Relaxed surfaces of MgHg2CdS4 (I-42m)

Miller indices refer to the conventional cell with roughly a = 5.9 Å, c = 11.7 Å. A slab's termination, or an adsorbate's site, needn't be the most stable one. Unless it was free, the lattice is the bulk crystal's, which may come from another functional.

A (110) slab (3 Cd, 6 Hg, 3 Mg and 12 S atoms), relaxed in r2SCAN+rVV10 with the first 8 atoms held:
24
Lattice="7.0995 0 0 -2.2968 6.7177 0 0 0 24.759" pbc="T T F"
S 3.529 2.553 11.319
Hg 3.55 0 11.376
Hg -1.148 3.359 11.376
S -1.169 5.911 11.432
Mg 0 0 13.44
S 0.04 2.44 13.44
Cd 2.401 3.359 13.44
S 2.507 5.891 13.44
S -1.198 5.932 7.062
S 3.459 2.603 7.178
Hg 3.23 0.228 7.751
Hg 5.632 3.587 7.751
Cd -2.25 6.684 9.233
S 0.138 2.498 9.336
Mg 2.423 3.343 9.253
S 2.484 5.779 9.336
S -1.129 5.882 15.411
S 3.572 2.522 15.535
Hg -1.061 3.31 15.628
Hg 1.328 6.65 15.628
Cd 6.798 0.216 17.129
Mg 2.137 3.548 17.159
S 0.045 2.572 17.768
S 2.384 5.843 17.768

A (001) slab (3 Cd, 6 Hg, 3 Mg and 12 S atoms), relaxed in r2SCAN+rVV10:
24
Lattice="5.8392 0 0 0 5.8392 0 0 0 31.706" pbc="T T F"
Hg 0 2.92 8.398
S 4.244 1.239 8.608
S 1.596 4.6 8.608
Mg 0 0 10.05
Cd 2.92 2.92 10.054
S 1.395 1.442 11.46
S 4.444 4.397 11.46
Hg 2.92 0 12.908
Hg 0 2.92 13.016
S 4.323 1.484 14.465
S 1.516 4.355 14.465
Cd 0 0 15.853
Mg 2.92 2.92 15.853
S 1.516 1.484 17.241
S 4.323 4.355 17.241
Hg 0 2.92 18.69
Hg 2.92 0 18.798
S 4.444 1.442 20.246
S 1.395 4.397 20.246
Mg 0 0 21.656
Cd 2.92 2.92 21.652
S 1.596 1.239 23.098
S 4.244 4.6 23.098
Hg 0 2.92 23.308

A (102) slab (5 Cd, 10 Hg, 5 Mg and 20 S atoms), relaxed in r2SCAN+rVV10:
40
Lattice="5.8392 0 0 0 16.4257 0 0 0 22.7304" pbc="T T F"
S 1.494 4.136 6.99
S 1.43 8.346 7.141
S 1.534 12.289 7.053
S 1.343 0.056 7.199
Cd 2.638 2.078 7.737
Hg 2.572 6.25 7.703
Mg 2.676 10.296 7.689
Hg 2.576 14.435 7.734
Hg 0.182 4.141 9.133
Hg 0.217 12.324 9.187
S 4.542 2.026 9.315
Cd 0.083 8.224 9.275
S 4.448 10.291 9.287
S 4.522 14.404 9.324
Mg 0.057 16.421 9.262
S 4.442 6.159 9.383
S 1.481 16.385 11.283
Hg 2.979 2.048 11.352
S 1.551 4.167 11.356
Mg 3.022 6.137 11.365
S 1.551 8.107 11.374
Hg 2.979 10.226 11.378
S 1.481 12.315 11.447
Cd 3.025 14.35 11.365
S 4.442 6.115 13.347
S 4.448 1.983 13.444
S 4.542 10.248 13.415
S 4.522 14.296 13.406
Cd 0.083 4.05 13.455
Mg 0.057 12.279 13.468
Hg 0.217 16.376 13.544
Hg 0.182 8.133 13.598
Mg 2.676 1.978 15.042
Hg 2.572 6.024 15.027
Cd 2.638 10.196 14.993
Hg 2.576 14.265 14.996
S 1.343 12.218 15.532
S 1.43 3.928 15.589
S 1.494 8.138 15.74
S 1.534 16.411 15.677

A (211) slab (10 Cd, 20 Hg, 10 Mg and 40 S atoms), relaxed in r2SCAN+rVV10 with the first 30 atoms held:
80
Lattice="10.8902 0 0 0.1363 14.1983 0 0 0 27.1155" pbc="T T F"
Hg 10.142 3.557 11.334
Hg 10.21 10.656 11.334
S 10.932 5.972 11.587
S 11 13.071 11.587
Mg 6.262 4.743 11.971
Mg 6.33 11.842 11.971
S 7.049 7.031 12.284
S 7.117 14.13 12.284
Hg 2.382 5.928 12.607
Hg 2.45 13.028 12.607
S 3.062 1.244 12.965
S 3.13 8.343 12.965
Cd 9.325 0.015 13.244
Cd 9.393 7.114 13.244
S 10.198 2.368 13.593
S 10.266 9.467 13.593
Hg 5.445 1.201 13.881
Hg 5.513 8.3 13.881
S 6.236 3.615 14.134
S 6.304 10.714 14.134
Mg 1.565 2.386 14.518
Mg 1.634 9.486 14.518
S 2.353 4.675 14.831
S 2.421 11.774 14.831
Hg 8.576 3.572 15.154
Hg 8.644 10.671 15.154
S 9.324 5.987 15.513
S 9.392 13.086 15.513
Cd 4.696 4.758 15.791
Cd 4.765 11.857 15.791
S 5.21 4.284 7.206
S 1.561 6.205 7.605
S 1.86 13.22 7.833
Hg 4.304 6.297 8.084
Cd 7.274 4.973 8.218
S 8.784 0.306 8.319
S 8.637 7.034 8.257
Hg 1.385 4.11 8.528
Hg 1.317 11.112 8.57
S 4.786 8.604 8.753
S 4.745 1.373 8.881
Cd 8.241 12.47 9.201
Mg 0.098 0.088 9.337
Mg 10.812 6.933 9.269
Hg 4.025 13.447 9.49
S 0.835 9.205 9.842
S 1.032 2.264 9.943
Hg 6.942 7.894 9.852
Hg 7.006 1.313 10.008
S 7.817 3.671 10.401
S 7.775 10.548 10.472
Cd 3.333 9.123 10.635
Cd 3.531 2.524 10.798
S 4.05 4.941 10.967
S 4.031 11.634 11.109
S 5.376 0.006 16.146
S 5.589 7.141 16.196
Hg 0.873 13.074 16.474
S 1.65 8.182 16.633
S 1.494 1.278 16.666
Hg 0.688 5.481 16.678
Mg 7.675 0.221 16.828
Mg 7.859 7.032 17.253
Hg 4.023 8.777 17.253
S 8.241 2.478 17.408
S 8.643 9.419 17.429
S 4.944 3.17 17.77
Cd 0.257 9.82 17.787
Cd 10.562 2.644 17.859
S 4.728 10.931 18.228
Mg 2.775 2.455 18.435
Hg 7.639 11.334 18.453
S 1.178 4.324 18.833
S 0.614 11.984 18.8
Hg 6.361 4.7 18.851
Mg 2.926 12.478 18.909
S 7.843 13.571 19.214
Hg 5.452 0.108 19.31
S 7.88 6.298 19.495
S 3.214 0.436 19.912

A (101) slab (6 Cd, 12 Hg, 6 Mg and 24 S atoms), relaxed in r2SCAN+rVV10:
48
Lattice="5.8392 0 0 0 12.9427 0 0 0 30.0135" pbc="T T F"
S 1.088 9.53 7.615
S 4.195 2.973 7.83
Cd 0.058 4.51 8.244
Hg 2.821 8.78 8.905
S 4.209 12.013 8.894
Hg 5.516 1.084 9.074
S 1.796 5.796 9.155
Mg 0.012 10.322 9.583
Mg 2.978 3.75 9.807
S 1.537 1.888 10.48
S 4.519 8.427 10.555
Hg 3.047 12.638 10.998
Hg 0.184 6.344 11.05
S 1.369 10.843 11.628
S 4.426 4.412 11.672
Cd 0.046 2.482 12.464
Cd 2.933 9.014 12.465
S 4.311 0.585 13.057
S 1.439 7.077 13.146
Hg 0.009 11.57 13.641
Hg 2.983 5.111 13.662
S 1.553 3.102 14.381
S 4.427 9.575 14.417
Mg 2.928 1.182 14.981
Mg 0.009 7.694 15.032
S 4.472 5.775 15.632
S 1.508 12.244 15.596
Hg 0.063 3.765 16.351
Hg 2.929 10.249 16.373
S 4.359 1.8 16.868
S 1.391 8.291 16.956
Cd 2.966 6.395 17.55
Cd 0.013 12.805 17.548
S 1.506 4.464 18.342
S 4.288 10.976 18.386
Hg 3.104 2.532 18.964
Hg 0.128 9.181 19.016
S 1.599 0.449 19.458
S 4.457 6.989 19.533
Mg 0.059 5.126 20.207
Mg 2.932 11.497 20.43
S 4.716 3.08 20.858
Hg 2.596 7.792 20.94
Hg 5.741 0.097 21.109
S 1.289 9.806 21.119
Cd 2.978 4.366 21.769
S 1.276 5.903 22.183
S 4.008 12.289 22.398

A (321) slab (7 Cd, 14 Hg, 7 Mg and 28 S atoms), relaxed in r2SCAN+rVV10 with the first 20 atoms held:
56
Lattice="7.0995 0 0 2.1922 17.2943 0 0 0 25.3433" pbc="T T F"
Hg 3.445 9.292 10.799
S 8.123 10.062 11.046
Mg 4.698 2.276 11.2
S 2.403 3.079 11.397
Hg 8.143 12.554 11.601
S 5.721 13.35 11.738
Cd 2.297 5.538 12.001
S 7.035 6.43 12.221
Hg 5.742 15.816 12.402
S 3.32 16.585 12.65
Mg 6.995 8.799 12.803
S 4.699 9.603 13.001
Hg 1.148 1.783 13.204
S 5.826 2.58 13.342
Cd 4.594 12.061 13.605
S 2.232 12.954 13.825
Hg 5.847 5.045 14.006
S 3.425 5.814 14.254
Mg 2.192 15.323 14.407
S 6.996 16.126 14.605
S 2.121 4.233 7.16
S 5.597 14.181 7.64
S 6.776 7.375 7.886
Cd 4.211 4.067 8.207
S 0.915 0.304 8.3
Mg 1.751 6.324 8.294
Hg 7.728 13.998 8.523
Hg 5.2 16.428 8.715
S 4.412 10.577 8.801
Hg 1.392 2.604 9.108
Cd 6.568 9.496 9.186
S 6.025 3.607 9.618
Mg 4.668 12.826 9.567
S 2.499 13.995 9.889
Hg 5.977 6.291 10.002
S 3.364 6.755 10.022
Cd 2.196 16.566 10.436
S 6.841 17.214 10.462
S 8.116 9.01 14.951
Hg 3.535 8.223 15.052
Cd 4.74 1.227 15.278
S 2.478 2.419 15.304
S 6.036 12.363 15.682
Hg 5.106 14.564 16.02
Hg 1.487 11.133 16.08
Mg 2.29 4.777 16.193
S 7.011 5.224 16.232
Cd 6.55 7.603 16.455
Hg 0.901 1.06 16.573
S 3.19 15.84 16.584
Mg 4.477 11.216 17.138
S 4.585 8.823 17.217
S 5.782 1.329 17.593
S 2.545 12.385 17.743
Hg 4.892 3.524 17.824
S 3.502 5.328 18.143

A (321) slab (7 Cd, 14 Hg, 7 Mg and 28 S atoms), relaxed in r2SCAN+rVV10 with the first 20 atoms held:
56
Lattice="7.0995 0 0 2.1922 17.2943 0 0 0 25.4033" pbc="T T F"
Cd 6.995 9.785 10.799
S 4.634 10.678 11.018
Hg 1.148 2.769 11.2
S 5.826 3.538 11.447
Mg 4.594 13.047 11.601
S 2.298 13.85 11.798
Hg 5.847 6.031 12.001
S 3.425 6.827 12.139
Cd 2.192 16.309 12.402
S 6.93 17.201 12.622
Hg 3.445 9.292 12.803
S 8.123 10.062 13.051
Mg 4.698 2.276 13.204
S 2.403 3.079 13.402
Hg 8.143 12.554 13.605
S 5.721 13.35 13.743
Cd 2.297 5.538 14.006
S 7.035 6.43 14.226
Hg 5.742 15.816 14.407
S 3.32 16.585 14.655
S 5.714 4.563 7.135
S 2.007 14.878 7.577
Hg 0.724 4.32 8.044
S 3.198 7.765 8.029
S 4.466 0.789 8.258
Hg 5.372 6.805 8.417
Cd 4.106 14.734 8.596
Mg 8.676 16.932 8.714
S 7.97 10.962 8.753
Cd 4.881 3.09 9.124
Hg 3.064 9.95 9.244
S 2.543 4.2 9.488
Hg 8.318 13.252 9.567
Mg 2.337 6.613 10.004
S 5.918 14.404 10.035
S 7.096 7.308 10.105
S 1.026 0.278 10.381
Hg 5.838 17.156 10.424
Mg 6.981 8.721 14.827
S 4.785 9.855 14.936
S 5.851 2.843 15.227
Hg 0.991 1.83 15.51
Cd 4.572 12.459 15.859
S 2.101 12.816 15.874
Mg 8.923 15.179 15.967
S 3.38 6.087 16.204
Hg 3.01 8.932 16.219
Cd 4.481 1.282 16.561
S 6.867 16.13 16.644
Hg 5.627 5.439 16.837
S 7.936 8.76 17.128
S 2.387 2.153 17.509
Mg 1.98 4.524 17.47
Hg 7.073 10.945 17.514
S 5.741 12.753 17.983
S 7.154 5.213 18.565
